Relaxed point defects in BeSiN2 (Pna21)

Each is one defect in a periodic cell, named by the atoms that it adds and removes. Nearby atoms may have rearranged, and its site needn't be the most stable one. Unless it was free, the lattice is the bulk crystal's, which may come from another functional.

Be in place of one N atom (Be33N63Si32, charge +5), loosely relaxed in r2SCAN:
128
Lattice="0 5.7413 -9.3458 0 -5.7413 -9.3458 -9.9414 5.7413 0" pbc="T T T"
N -2.091 2.138 -16.934
N -4.581 3.575 -16.932
N -7.089 5.056 -16.917
Si -2.977 0.698 -16.351
Be -0.573 -0.971 -16.257
Si -5.412 2.166 -16.346
Be -7.877 3.586 -16.327
Si -0.629 1.881 -16.195
N -0.434 -0.735 -14.566
N -2.879 0.712 -14.616
N -5.372 2.172 -14.599
N -0.397 2.168 -14.583
N -2.912 3.602 -14.582
N -5.401 5.012 -14.58
N -7.861 6.444 -14.573
N -7.887 3.611 -14.527
Si -2.106 -0.718 -14.009
Be -4.569 0.721 -14.015
Be -7.026 2.146 -14.025
Be -2.142 2.167 -13.967
Si -9.514 3.596 -13.989
Si -4.554 3.596 -14.024
Si -7.017 5.022 -13.994
Be -9.507 6.449 -13.97
N -2.109 -0.697 -12.274
N -4.539 0.717 -12.259
N -4.567 3.585 -12.279
N -2.089 5.041 -12.266
N -9.547 9.316 -12.283
N -7.003 2.123 -12.228
N -2.068 2.136 -12.234
N -7.072 5.031 -12.246
N -9.524 6.495 -12.247
N -4.578 6.466 -12.237
N -7.046 7.874 -12.224
N -9.552 3.546 -12.129
Si -0.506 -3.724 -11.773
Be -7.732 3.554 -11.827
Be -2.928 -2.154 -11.678
Be -5.375 -0.728 -11.666
Be -0.526 -0.548 -11.746
Si -7.867 0.714 -11.693
Si -2.918 0.724 -11.668
Si -5.329 2.146 -11.727
Si -0.432 2.175 -11.671
Be -2.894 3.593 -11.677
Be -5.379 5.02 -11.669
Si -7.881 6.465 -11.659
Si -9.557 3.661 -10.234
N -0.403 -3.581 -10.003
N -5.253 2.163 -9.977
N -2.909 -2.137 -9.901
N -5.4 -0.726 -9.893
N -0.443 -0.674 -9.947
N -2.871 0.696 -9.922
N -7.845 0.771 -9.898
N -0.388 2.176 -9.923
N -2.887 3.614 -9.901
N -5.422 4.983 -9.895
N -0.425 5.004 -9.901
N -7.873 6.408 -9.91
N -2.889 6.445 -9.929
N -5.38 7.91 -9.917
N -7.887 9.367 -9.888
N -7.917 3.515 -9.779
Be -6.767 2.112 -9.558
Be -9.621 0.662 -9.462
Be -2.109 -3.582 -9.374
Be -4.518 0.695 -9.353
Si -4.512 3.607 -9.351
Si -2.072 5.029 -9.354
Si -4.559 -2.156 -9.337
Si -7.026 -0.726 -9.32
Si -2.076 -0.723 -9.344
Be -2.067 2.151 -9.34
Si -7.04 5.025 -9.302
Be -9.53 6.482 -9.333
Be -4.583 6.467 -9.346
Be -7.045 7.896 -9.326
Si -9.521 9.326 -9.336
Be -8.408 2.134 -8.7
N -9.367 1.103 -7.709
N -2.064 -0.704 -7.59
N -4.548 0.722 -7.582
N -2.064 2.136 -7.552
N -7.019 2.164 -7.593
N -4.571 3.58 -7.6
N -7.083 5.031 -7.563
N -2.082 5.061 -7.587
N -4.582 6.477 -7.574
N -7.059 7.881 -7.551
N -9.562 9.322 -7.571
N -9.533 6.478 -7.545
Be -2.928 -2.129 -6.984
Be -5.374 -0.729 -6.993
Si -2.922 0.722 -7.001
Si -5.324 2.145 -7.013
Si -0.436 2.163 -6.979
Be -2.917 3.571 -6.992
Be -5.353 5.038 -6.985
Si -7.885 6.47 -6.973
Be -0.58 -0.419 -6.885
Si -7.811 0.719 -6.927
Be -7.438 3.633 -6.809
N -0.429 -0.745 -5.26
N -2.886 0.694 -5.262
N -5.382 2.171 -5.273
N -0.393 2.182 -5.211
N -7.867 3.61 -5.225
N -2.922 3.607 -5.236
N -5.399 5.004 -5.229
N -7.853 6.444 -5.233
Si -2.088 -0.725 -4.659
Be -4.57 0.713 -4.661
Be -2.115 2.148 -4.679
Si -9.509 3.605 -4.672
Si -4.56 3.585 -4.657
Be -9.506 6.453 -4.671
Be -7.03 2.145 -4.62
Si -7.018 5.047 -4.63
N -2.115 2.117 -2.921
N -4.587 3.565 -2.914
N -7.06 5.04 -2.891
N -9.506 6.432 -2.914
Be -0.424 -0.755 -2.348
Si -2.951 0.695 -2.335
Si -5.403 2.15 -2.317
Be -7.87 3.587 -2.316

Be in place of one N atom (Be33N63Si32, charge -1), loosely relaxed in r2SCAN:
128
Lattice="0 5.7413 -9.3458 0 -5.7413 -9.3458 -9.9414 5.7413 0" pbc="T T T"
N -7.052 5.061 -16.95
N -2.108 2.084 -16.921
N -4.565 3.569 -16.946
N -9.545 6.349 -16.921
Be -0.417 -0.767 -16.363
Si -2.925 0.687 -16.36
Si -5.385 2.15 -16.365
Be -7.867 3.596 -16.371
N -0.432 -0.766 -14.588
N -2.894 0.671 -14.611
N -5.357 2.161 -14.615
N -7.877 3.602 -14.598
N -2.901 3.593 -14.581
N -5.39 4.996 -14.592
N -7.852 6.442 -14.612
N -0.461 2.053 -14.514
Si -2.069 -0.738 -14.028
Be -4.547 0.709 -14.016
Be -7.037 2.144 -14.032
Be -2.084 2.115 -13.988
Si -9.518 3.574 -14.035
Si -4.543 3.579 -14.028
Si -7.034 5.022 -14.037
Be -9.543 6.428 -13.989
N -9.541 9.299 -12.353
N -2.104 -0.716 -12.287
N -7.026 2.124 -12.266
N -9.547 3.552 -12.3
N -4.578 3.559 -12.28
N -7.053 5.036 -12.294
N -2.104 5.024 -12.27
N -4.548 6.467 -12.252
N -4.545 0.727 -12.241
N -2.077 2.121 -12.231
N -9.508 6.453 -12.245
N -7.026 7.854 -12.227
Si -0.431 -3.613 -11.73
Be -2.894 -2.168 -11.689
Be -5.377 -0.725 -11.667
Be -0.421 -0.724 -11.713
Si -7.88 0.725 -11.675
Si -2.905 0.703 -11.678
Si -5.393 2.143 -11.688
Si -0.408 2.158 -11.734
Be -7.852 3.584 -11.718
Be -2.9 3.572 -11.682
Be -5.383 5.01 -11.692
Si -7.876 6.439 -11.681
N -0.42 -3.611 -10.017
N -0.442 -0.719 -9.999
N -0.387 2.166 -9.968
N -7.842 3.6 -10
N -2.903 -2.147 -9.914
N -5.389 -0.745 -9.906
N -7.855 0.707 -9.929
N -2.883 0.682 -9.93
N -5.367 2.159 -9.937
N -2.91 3.59 -9.915
N -5.386 4.993 -9.923
N -0.428 4.987 -9.938
N -7.842 6.427 -9.932
N -2.885 6.425 -9.945
N -5.357 7.903 -9.932
N -7.878 9.347 -9.918
Be -2.053 -3.61 -9.351
Si -7.036 -0.717 -9.353
Si -2.037 -0.735 -9.36
Be -9.554 0.715 -9.354
Be -4.555 0.708 -9.351
Be -2.062 2.136 -9.366
Be -7.07 2.176 -9.363
Si -9.53 3.58 -9.43
Si -4.548 3.579 -9.356
Si -7.032 4.999 -9.355
Si -2.062 5.008 -9.362
Be -9.532 6.443 -9.372
Be -4.556 6.446 -9.351
Si -9.52 9.322 -9.369
Si -4.539 -2.161 -9.347
Be -7.042 7.887 -9.349
N -2.043 -0.716 -7.604
N -4.55 0.728 -7.582
N -2.058 2.12 -7.585
N -7.082 2.185 -7.559
N -4.58 3.559 -7.604
N -2.106 5.011 -7.609
N -6.95 5.092 -7.601
N -9.495 6.536 -7.59
N -4.549 6.47 -7.581
N -7.026 7.888 -7.574
N -9.547 9.31 -7.618
Be -9.344 3.511 -7.498
Si -0.472 -3.721 -6.953
Be -2.863 -2.179 -7.013
Be -5.382 -0.725 -7.017
Si -7.917 0.723 -7.013
Si -2.897 0.699 -7.023
Si -5.399 2.144 -7.015
Si -0.417 2.169 -7.024
Be -2.902 3.568 -7.022
Be -5.342 5.043 -7.012
Si -7.862 6.454 -7.019
Be -0.344 -0.555 -6.914
Be -7.585 3.75 -6.8
N -2.884 0.683 -5.276
N -5.357 2.156 -5.267
N -0.391 2.159 -5.278
N -7.835 6.427 -5.266
N -0.437 -0.693 -5.202
N -2.911 3.586 -5.25
N -5.374 5.006 -5.224
N -7.764 3.596 -5.133
Si -9.507 3.552 -4.875
Si -2.065 -0.729 -4.666
Be -4.554 0.707 -4.682
Be -2.078 2.133 -4.692
Si -4.545 3.577 -4.674
Be -9.517 6.45 -4.667
Be -7.02 2.133 -4.638
Si -7.001 5.04 -4.619
N -2.075 2.116 -2.937
N -4.579 3.557 -2.926
N -7.042 5.057 -2.888
N -9.504 6.463 -2.924
Be -0.397 -0.754 -2.384
Be -7.889 3.583 -2.371
Si -2.908 0.704 -2.343
Si -5.391 2.138 -2.331

Be in place of one N atom (Be33N63Si32, charge -3), loosely relaxed in r2SCAN:
128
Lattice="0 5.7413 -9.3458 0 -5.7413 -9.3458 -9.9414 5.7413 0" pbc="T T T"
N -2.138 2.078 -16.941
N -4.59 3.562 -16.94
N -7.062 5.052 -16.935
N -9.547 6.37 -16.939
Be -0.413 -0.74 -16.368
Si -2.931 0.695 -16.355
Si -5.405 2.139 -16.361
Be -7.882 3.592 -16.373
N -0.431 -0.743 -14.585
N -2.898 0.687 -14.607
N -0.459 2.086 -14.568
N -5.362 2.168 -14.61
N -7.882 3.61 -14.59
N -2.904 3.614 -14.58
N -5.394 5.006 -14.586
N -7.854 6.456 -14.619
Si -2.065 -0.717 -14.025
Be -4.548 0.713 -14.013
Be -7.049 2.139 -14.033
Be -2.046 2.149 -14.004
Si -9.525 3.594 -14.026
Si -4.542 3.589 -14.031
Si -7.043 5.038 -14.042
Be -9.546 6.494 -14.003
N -2.105 -0.701 -12.283
N -7.023 2.128 -12.266
N -9.549 3.575 -12.291
N -4.582 3.57 -12.282
N -7.059 5.049 -12.296
N -2.121 5.034 -12.25
N -4.54 0.737 -12.241
N -2.069 2.14 -12.234
N -9.515 6.479 -12.245
N -4.55 6.48 -12.24
N -7.026 7.861 -12.225
N -9.526 9.342 -12.175
Si -0.417 -3.588 -11.69
Be -2.894 -2.153 -11.679
Be -5.385 -0.715 -11.667
Be -0.414 -0.702 -11.694
Si -7.879 0.722 -11.676
Si -2.894 0.726 -11.679
Si -5.391 2.15 -11.69
Si -0.389 2.212 -11.722
Be -7.858 3.592 -11.706
Be -2.893 3.582 -11.677
Be -5.389 5.019 -11.688
Si -7.888 6.456 -11.68
N -0.407 -3.587 -9.975
N -0.442 -0.721 -9.99
N -7.84 3.595 -10.004
N -2.909 -2.136 -9.91
N -5.39 -0.739 -9.897
N -7.847 0.701 -9.931
N -2.885 0.693 -9.935
N -5.352 2.164 -9.945
N -0.411 2.154 -9.929
N -2.91 3.602 -9.906
N -5.387 4.997 -9.92
N -0.438 5.012 -9.905
N -7.848 6.427 -9.931
N -2.892 6.434 -9.935
N -5.359 7.908 -9.925
N -7.865 9.342 -9.881
Be -2.061 2.139 -9.352
Be -7.051 2.165 -9.355
Si -7.043 4.992 -9.353
Be -9.556 6.443 -9.355
Si -9.528 9.324 -9.383
Be -2.059 -3.596 -9.339
Si -4.542 -2.154 -9.337
Si -7.039 -0.72 -9.334
Si -2.036 -0.724 -9.348
Be -9.552 0.72 -9.343
Be -4.547 0.713 -9.344
Si -9.505 3.591 -9.305
Si -4.547 3.584 -9.349
Si -2.063 5.021 -9.347
Be -4.563 6.449 -9.341
Be -7.056 7.885 -9.334
N -2.141 -0.675 -7.609
N -4.54 0.729 -7.571
N -6.962 2.098 -7.597
N -2.07 2.139 -7.563
N -4.567 3.561 -7.598
N -2.116 5.017 -7.596
N -6.967 5.062 -7.61
N -9.525 6.541 -7.585
N -4.564 6.462 -7.571
N -7.044 7.861 -7.563
N -9.557 9.323 -7.613
Be -9.457 3.675 -7.432
Si -0.453 -3.635 -7.044
Be -2.858 -2.17 -7.015
Be -5.392 -0.718 -7.014
Si -2.913 0.72 -7.003
Si -7.918 0.755 -7.028
Si -5.371 2.134 -7.006
Si -0.421 2.178 -7.016
Be -2.902 3.581 -7.011
Be -5.372 5.03 -7.007
Si -7.897 6.41 -7.018
Be -0.503 -0.572 -6.945
Be -7.669 3.56 -6.947
Si -9.496 3.614 -5.467
N -2.897 0.7 -5.252
N -5.343 2.161 -5.257
N -0.398 2.184 -5.267
N -7.846 6.419 -5.263
N -0.462 -0.624 -5.171
N -7.747 3.584 -5.164
N -2.91 3.602 -5.234
N -5.373 5.016 -5.218
Be -4.554 0.722 -4.668
Be -2.073 2.144 -4.674
Si -4.548 3.589 -4.667
Si -2.057 -0.715 -4.643
Be -7.046 2.157 -4.64
Si -7.02 5.013 -4.636
Be -9.535 6.457 -4.648
N -2.068 2.129 -2.909
N -4.579 3.566 -2.917
N -7.036 5.064 -2.896
N -9.504 6.492 -2.901
Be -0.38 -0.767 -2.369
Be -7.931 3.594 -2.373
Si -2.909 0.714 -2.33
Si -5.401 2.149 -2.325

Be in place of one N atom (Be33N63Si32, charge +2, atomic moments summing to 0.6 μB), loosely relaxed in r2SCAN:
128
Lattice="0 5.7413 -9.3458 0 -5.7413 -9.3458 -9.9414 5.7413 0" pbc="T T T"
N -2.044 2.175 -16.932
N -4.587 3.553 -16.946
N -7.078 5.025 -16.949
N -9.503 6.54 -16.935
Be -0.418 -0.709 -16.362
Si -2.87 0.736 -16.362
Si -5.389 2.139 -16.351
Be -7.872 3.58 -16.359
N -0.42 -0.741 -14.603
N -2.871 0.707 -14.618
N -5.369 2.158 -14.61
N -0.385 2.186 -14.608
N -7.877 3.592 -14.596
N -2.919 3.602 -14.575
N -5.395 4.994 -14.588
N -7.847 6.437 -14.614
Si -2.063 -0.719 -14.038
Be -4.544 0.725 -14.014
Be -7.035 2.148 -14.014
Be -2.081 2.154 -14.018
Si -9.52 3.582 -14.046
Si -4.56 3.578 -14.015
Si -7.034 5.012 -14.035
Be -9.524 6.456 -14.04
N -2.104 -0.706 -12.295
N -4.55 0.726 -12.252
N -7.028 2.112 -12.268
N -9.558 3.558 -12.3
N -4.584 3.564 -12.267
N -7.065 5.032 -12.29
N -9.525 6.477 -12.271
N -9.546 9.311 -12.267
N -2.069 2.133 -12.249
N -2.107 5.033 -12.237
N -4.556 6.464 -12.239
N -7.034 7.863 -12.241
Be -0.438 -0.713 -11.76
Be -7.852 3.562 -11.762
Si -0.437 -3.606 -11.722
Be -2.903 -2.156 -11.692
Be -5.376 -0.728 -11.672
Si -7.876 0.711 -11.679
Si -2.912 0.712 -11.695
Si -5.393 2.141 -11.688
Si -0.43 2.147 -11.697
Be -2.909 3.579 -11.669
Be -5.389 5.013 -11.69
Si -7.887 6.447 -11.71
N -0.405 -3.582 -9.966
N -0.467 -0.718 -9.993
N -7.842 3.554 -10.018
N -7.872 6.416 -9.953
N -2.918 -2.141 -9.914
N -5.397 -0.748 -9.908
N -7.848 0.691 -9.935
N -2.893 0.697 -9.942
N -5.363 2.158 -9.937
N -0.401 2.156 -9.943
N -2.911 3.602 -9.9
N -5.406 4.998 -9.885
N -0.416 4.999 -9.901
N -2.884 6.443 -9.922
N -5.374 7.895 -9.93
N -7.878 9.328 -9.91
Si -9.509 3.597 -9.556
Be -2.078 -3.583 -9.357
Si -4.558 -2.165 -9.351
Si -7.038 -0.734 -9.354
Si -2.086 -0.722 -9.372
Be -9.523 0.722 -9.356
Be -4.566 0.705 -9.363
Be -7.031 2.128 -9.373
Be -2.086 2.142 -9.362
Si -4.55 3.576 -9.352
Si -7.06 4.982 -9.421
Si -2.06 5.021 -9.35
Be -9.552 6.447 -9.441
Be -7.048 7.872 -9.366
Si -9.519 9.315 -9.361
Be -4.561 6.452 -9.346
Be -9.023 4.614 -7.759
N -2.122 -0.701 -7.599
N -4.563 0.711 -7.584
N -7.008 2.121 -7.571
N -2.075 2.113 -7.578
N -4.576 3.561 -7.593
N -7.318 4.934 -7.64
N -2.079 5.044 -7.6
N -9.55 6.34 -7.555
N -4.537 6.461 -7.566
N -7.038 7.83 -7.581
N -9.544 9.264 -7.61
Si -0.399 -3.516 -7.013
Be -2.923 -2.158 -7.001
Be -5.397 -0.744 -7.009
Si -7.875 0.707 -7.011
Si -2.95 0.719 -7.004
Si -5.36 2.12 -7.005
Si -0.452 2.144 -7.016
Be -2.88 3.59 -7.007
Si -7.873 6.476 -6.964
Be -5.191 5.005 -6.943
Be -0.718 -0.513 -6.77
Be -7.507 3.484 -6.803
N -2.888 0.689 -5.259
N -0.39 2.147 -5.279
N -5.361 2.158 -5.262
N -0.456 -0.726 -5.173
N -7.852 3.598 -5.195
N -2.906 3.599 -5.246
N -5.385 4.991 -5.242
N -7.847 6.425 -5.249
Be -4.57 0.701 -4.66
Be -2.086 2.141 -4.674
Si -9.517 3.586 -4.66
Si -4.536 3.568 -4.661
Si -2.11 -0.73 -4.618
Be -7.027 2.113 -4.638
Si -7.011 5.028 -4.636
Be -9.53 6.465 -4.638
N -2.076 2.122 -2.911
N -4.581 3.559 -2.923
N -7.056 5.032 -2.91
N -9.517 6.465 -2.901
Be -0.413 -0.726 -2.325
Si -2.921 0.716 -2.321
Si -5.396 2.14 -2.331
Be -7.866 3.576 -2.33

Be in place of one N atom (Be33N63Si32, charge +4, atomic moments summing to 0.4 μB), loosely relaxed in r2SCAN:
128
Lattice="0 5.7413 -9.3458 0 -5.7413 -9.3458 -9.9414 5.7413 0" pbc="T T T"
N -2.072 2.151 -16.934
N -4.578 3.574 -16.934
N -7.07 5.035 -16.92
Si -2.926 0.721 -16.352
Be -0.485 -0.817 -16.315
Si -5.397 2.157 -16.347
Be -7.872 3.574 -16.333
N -0.424 -0.728 -14.563
N -2.878 0.713 -14.613
N -5.369 2.17 -14.599
N -0.39 2.172 -14.598
N -2.91 3.603 -14.583
N -5.397 5.007 -14.575
N -7.853 6.436 -14.571
N -7.885 3.606 -14.529
Si -2.093 -0.712 -14.023
Be -4.555 0.721 -14.02
Be -7.026 2.142 -14.024
Be -2.105 2.158 -13.997
Si -9.518 3.604 -14
Si -4.549 3.59 -14.02
Si -7.016 5.016 -13.991
Be -9.526 6.467 -13.998
N -2.109 -0.698 -12.279
N -4.542 0.719 -12.255
N -4.571 3.578 -12.273
N -2.093 5.04 -12.267
N -9.546 9.315 -12.278
N -7.011 2.118 -12.23
N -2.065 2.136 -12.237
N -7.072 5.027 -12.243
N -9.523 6.494 -12.25
N -4.575 6.465 -12.237
N -7.043 7.869 -12.226
N -9.556 3.552 -12.128
Si -0.494 -3.718 -11.759
Be -0.517 -0.565 -11.758
Be -7.742 3.551 -11.8
Be -2.923 -2.151 -11.68
Be -5.375 -0.728 -11.669
Si -7.87 0.707 -11.689
Si -2.916 0.725 -11.677
Si -5.343 2.142 -11.717
Si -0.431 2.171 -11.673
Be -2.895 3.589 -11.678
Be -5.38 5.017 -11.667
Si -7.884 6.463 -11.663
Si -9.562 3.659 -10.201
N -0.393 -3.593 -9.981
N -5.291 2.162 -9.964
N -2.909 -2.135 -9.905
N -5.398 -0.732 -9.896
N -0.45 -0.671 -9.944
N -7.853 0.744 -9.902
N -2.879 0.7 -9.927
N -0.393 2.17 -9.923
N -2.9 3.61 -9.901
N -5.421 4.986 -9.894
N -0.433 4.987 -9.912
N -7.873 6.408 -9.913
N -2.886 6.442 -9.93
N -5.377 7.907 -9.92
N -7.885 9.355 -9.893
N -7.912 3.521 -9.797
Be -6.825 2.098 -9.515
Be -2.11 -3.581 -9.35
Be -9.602 0.627 -9.443
Be -4.531 0.699 -9.351
Si -4.558 -2.159 -9.337
Si -7.025 -0.736 -9.324
Si -2.083 -0.718 -9.343
Be -2.072 2.152 -9.338
Si -4.527 3.601 -9.346
Si -7.041 5.023 -9.303
Si -2.076 5.023 -9.344
Be -9.532 6.483 -9.328
Be -4.572 6.465 -9.336
Be -7.043 7.89 -9.327
Si -9.52 9.318 -9.336
Be -8.509 2.18 -8.586
N -9.417 0.922 -7.669
N -2.076 -0.695 -7.593
N -4.558 0.729 -7.579
N -7.064 2.149 -7.587
N -2.067 2.141 -7.554
N -4.583 3.576 -7.597
N -7.087 5.03 -7.564
N -2.078 5.057 -7.589
N -4.556 6.478 -7.57
N -7.047 7.87 -7.554
N -9.552 9.328 -7.577
N -9.536 6.484 -7.544
Si -0.498 -3.6 -6.956
Be -2.92 -2.139 -6.996
Be -5.372 -0.732 -6.992
Si -2.924 0.73 -7.001
Si -5.352 2.149 -7.009
Si -0.437 2.179 -6.98
Be -2.904 3.59 -6.996
Be -5.346 5.037 -6.983
Si -7.887 6.469 -6.975
Be -0.556 -0.475 -6.908
Si -7.835 0.674 -6.929
Be -7.532 3.634 -6.826
N -0.429 -0.737 -5.251
N -2.888 0.699 -5.26
N -5.384 2.172 -5.271
N -0.394 2.185 -5.212
N -7.865 3.612 -5.214
N -2.919 3.609 -5.235
N -5.394 5.006 -5.228
N -7.852 6.442 -5.235
Si -2.086 -0.723 -4.663
Be -4.569 0.713 -4.663
Be -2.111 2.152 -4.678
Si -9.516 3.598 -4.67
Si -4.556 3.587 -4.66
Be -9.512 6.453 -4.675
Be -7.032 2.144 -4.627
Si -7.015 5.044 -4.635
N -2.105 2.117 -2.913
N -4.585 3.563 -2.916
N -7.058 5.037 -2.894
N -9.508 6.432 -2.913
Be -0.427 -0.76 -2.346
Si -2.947 0.696 -2.333
Si -5.4 2.148 -2.32
Be -7.871 3.583 -2.32

Be in place of one N atom (Be33N63Si32, charge -2, atomic moments summing to 0.7 μB), loosely relaxed in r2SCAN:
128
Lattice="0 5.7413 -9.3458 0 -5.7413 -9.3458 -9.9414 5.7413 0" pbc="T T T"
N -7.051 5.035 -16.951
N -2.116 2.08 -16.925
N -4.574 3.558 -16.944
N -9.53 6.365 -16.929
Be -0.407 -0.748 -16.368
Si -2.923 0.688 -16.361
Si -5.395 2.136 -16.366
Be -7.869 3.582 -16.374
N -0.427 -0.762 -14.588
N -2.897 0.671 -14.612
N -5.359 2.157 -14.615
N -7.877 3.596 -14.594
N -2.901 3.603 -14.58
N -5.39 4.994 -14.59
N -7.847 6.436 -14.619
N -0.47 2.039 -14.533
Si -2.063 -0.732 -14.026
Be -4.546 0.703 -14.018
Be -7.042 2.132 -14.034
Be -2.072 2.12 -13.999
Si -9.518 3.58 -14.025
Si -4.542 3.577 -14.031
Si -7.035 5.019 -14.036
Be -9.542 6.441 -13.997
N -9.536 9.313 -12.378
N -2.099 -0.713 -12.284
N -7.023 2.12 -12.265
N -9.544 3.56 -12.289
N -4.577 3.559 -12.282
N -7.053 5.033 -12.291
N -2.117 5.026 -12.258
N -4.541 0.725 -12.242
N -2.075 2.127 -12.238
N -9.506 6.457 -12.248
N -4.546 6.469 -12.246
N -7.024 7.85 -12.233
Si -0.395 2.184 -11.759
Si -0.417 -3.599 -11.691
Be -2.889 -2.163 -11.68
Be -5.379 -0.727 -11.672
Be -0.41 -0.722 -11.692
Si -7.876 0.716 -11.678
Si -2.896 0.71 -11.68
Si -5.389 2.141 -11.69
Be -7.858 3.58 -11.697
Be -2.897 3.575 -11.68
Be -5.382 5.009 -11.689
Si -7.878 6.44 -11.681
N -0.403 -3.596 -9.975
N -0.436 -0.725 -9.983
N -0.388 2.17 -9.977
N -7.842 3.587 -9.982
N -2.901 -2.143 -9.909
N -5.386 -0.75 -9.906
N -7.843 0.696 -9.933
N -2.878 0.685 -9.935
N -5.352 2.155 -9.943
N -2.907 3.593 -9.913
N -5.382 4.989 -9.922
N -0.425 4.992 -9.939
N -7.841 6.419 -9.932
N -2.883 6.428 -9.936
N -5.356 7.901 -9.931
N -7.875 9.339 -9.922
Si -7.034 -0.729 -9.353
Si -2.032 -0.73 -9.35
Be -2.056 2.138 -9.37
Be -7.049 2.158 -9.353
Si -4.543 3.576 -9.353
Si -7.032 4.988 -9.353
Si -2.055 5.011 -9.361
Be -9.541 6.443 -9.369
Si -9.52 9.322 -9.377
Be -2.048 -3.604 -9.335
Si -4.536 -2.164 -9.343
Be -9.544 0.716 -9.349
Be -4.546 0.705 -9.35
Si -9.508 3.587 -9.317
Be -4.556 6.442 -9.346
Be -7.048 7.876 -9.347
N -2.091 -0.693 -7.602
N -4.537 0.719 -7.58
N -6.998 2.115 -7.58
N -2.06 2.129 -7.578
N -4.567 3.551 -7.601
N -2.102 5.012 -7.608
N -6.961 5.061 -7.606
N -4.554 6.459 -7.578
N -9.514 6.551 -7.592
N -7.034 7.862 -7.573
N -9.548 9.322 -7.621
Be -9.461 3.65 -7.388
Si -0.454 -3.684 -6.984
Be -2.858 -2.176 -7.012
Be -5.38 -0.732 -7.019
Si -7.898 0.719 -7.025
Si -2.903 0.708 -7.015
Si -5.375 2.125 -7.014
Si -0.417 2.182 -7.021
Be -2.897 3.573 -7.021
Be -5.356 5.028 -7.012
Si -7.886 6.417 -7.022
Be -0.445 -0.527 -6.908
Be -7.633 3.616 -6.897
N -2.897 0.698 -5.265
N -5.342 2.152 -5.266
N -0.394 2.173 -5.274
N -7.843 6.414 -5.268
N -0.47 -0.631 -5.174
N -7.741 3.575 -5.167
N -2.906 3.59 -5.243
N -5.367 5.005 -5.226
Si -9.514 3.58 -5.09
Si -2.075 -0.713 -4.651
Be -4.552 0.713 -4.676
Be -2.072 2.138 -4.679
Si -4.542 3.577 -4.672
Be -9.531 6.46 -4.654
Be -7.022 2.135 -4.648
Si -7.006 5.016 -4.642
N -2.064 2.121 -2.915
N -4.575 3.556 -2.922
N -7.039 5.052 -2.904
N -9.502 6.479 -2.909
Be -0.387 -0.763 -2.405
Be -7.91 3.582 -2.403
Si -2.906 0.709 -2.332
Si -5.394 2.139 -2.331

Be in place of one Si atom (Be33N64Si31, charge -2), loosely relaxed in r2SCAN:
128
Lattice="0 5.7413 -9.3458 0 -5.7413 -9.3458 -9.9414 5.7413 0" pbc="T T T"
N -2.064 2.139 -16.915
N -4.58 3.572 -16.949
N -7.064 5.04 -16.949
N -9.521 6.475 -16.915
Be -0.408 -0.707 -16.36
Si -2.898 0.727 -16.364
Si -5.394 2.152 -16.362
Be -7.872 3.59 -16.358
N -0.425 -0.739 -14.585
N -2.88 0.699 -14.613
N -5.361 2.172 -14.612
N -0.402 2.163 -14.609
N -7.883 3.607 -14.585
N -2.908 3.609 -14.582
N -5.395 5.004 -14.585
N -7.849 6.441 -14.613
Si -2.062 -0.718 -14.018
Be -4.554 0.717 -14.021
Be -7.047 2.15 -14.017
Be -2.061 2.148 -14.025
Si -9.525 3.585 -14.004
Si -4.547 3.59 -14.022
Si -7.039 5.023 -14.019
Be -9.536 6.466 -14.024
N -2.102 -0.702 -12.279
N -7.029 2.128 -12.256
N -9.549 3.57 -12.273
N -4.578 3.57 -12.275
N -7.059 5.048 -12.279
N -2.096 5.043 -12.272
N -9.513 6.481 -12.255
N -9.548 9.311 -12.279
N -4.547 0.738 -12.249
N -2.063 2.131 -12.245
N -4.547 6.481 -12.25
N -7.032 7.874 -12.248
Be -2.888 -2.154 -11.679
Be -5.386 -0.717 -11.685
Si -7.884 0.723 -11.682
Si -2.905 0.711 -11.675
Si -0.418 2.149 -11.685
Si -5.399 2.152 -11.68
Be -2.897 3.589 -11.682
Be -5.39 5.023 -11.674
Si -7.881 6.455 -11.676
Si -0.416 -3.572 -11.612
Be -0.394 -0.734 -11.617
Be -7.886 3.591 -11.616
N -0.416 -3.592 -9.918
N -2.908 -2.132 -9.915
N -5.395 -0.739 -9.912
N -0.417 -0.716 -9.921
N -7.848 0.696 -9.941
N -2.888 0.694 -9.931
N -5.352 2.164 -9.939
N -0.395 2.174 -9.941
N -7.864 3.588 -9.919
N -2.909 3.607 -9.91
N -5.394 5.011 -9.908
N -0.424 4.998 -9.915
N -7.842 6.442 -9.937
N -2.892 6.434 -9.937
N -5.363 7.914 -9.938
N -7.879 9.347 -9.912
Be -2.017 -3.576 -9.359
Si -4.536 -2.151 -9.354
Si -7.038 -0.713 -9.354
Si -2.002 -0.731 -9.363
Be -4.551 0.719 -9.352
Be -9.549 0.779 -9.355
Be -2.073 2.141 -9.354
Be -7.094 2.197 -9.36
Si -4.556 3.592 -9.358
Si -7.075 4.973 -9.365
Si -2.06 5.027 -9.356
Be -9.549 6.4 -9.364
Be -4.562 6.452 -9.352
Be -7.048 7.88 -9.352
Si -9.523 9.329 -9.354
Be -9.515 3.591 -9.338
N -2.096 -0.704 -7.602
N -4.548 0.735 -7.573
N -7.032 2.13 -7.573
N -2.062 2.133 -7.576
N -9.535 3.59 -7.563
N -4.578 3.57 -7.605
N -7.054 5.044 -7.603
N -2.093 5.041 -7.604
N -9.516 6.482 -7.572
N -4.545 6.48 -7.573
N -7.033 7.877 -7.574
N -9.548 9.314 -7.603
Si -0.398 -3.542 -7.049
Be -2.885 -2.151 -7.022
Be -0.388 -0.76 -7.046
Be -5.386 -0.719 -7.016
Si -7.885 0.725 -7.02
Si -2.903 0.709 -7.02
Si -0.417 2.148 -7.017
Si -5.4 2.152 -7.019
Be -7.922 3.595 -7.049
Be -2.899 3.589 -7.017
Be -5.395 5.023 -7.023
Si -7.88 6.45 -7.023
N -2.88 0.699 -5.266
N -5.362 2.171 -5.266
N -0.395 2.171 -5.269
N -7.848 6.442 -5.268
N -0.424 -0.728 -5.227
N -7.873 3.604 -5.227
N -2.908 3.607 -5.242
N -5.393 5.006 -5.238
Si -2.058 -0.716 -4.676
Be -4.556 0.721 -4.677
Be -7.048 2.154 -4.678
Be -2.065 2.15 -4.665
Si -9.523 3.585 -4.694
Si -4.547 3.59 -4.679
Si -7.038 5.021 -4.679
Be -9.534 6.463 -4.664
N -2.06 2.136 -2.905
N -4.582 3.571 -2.932
N -7.062 5.043 -2.929
N -9.517 6.486 -2.902
Be -0.406 -0.711 -2.34
Si -2.902 0.726 -2.335
Si -5.395 2.153 -2.338
Be -7.873 3.59 -2.344
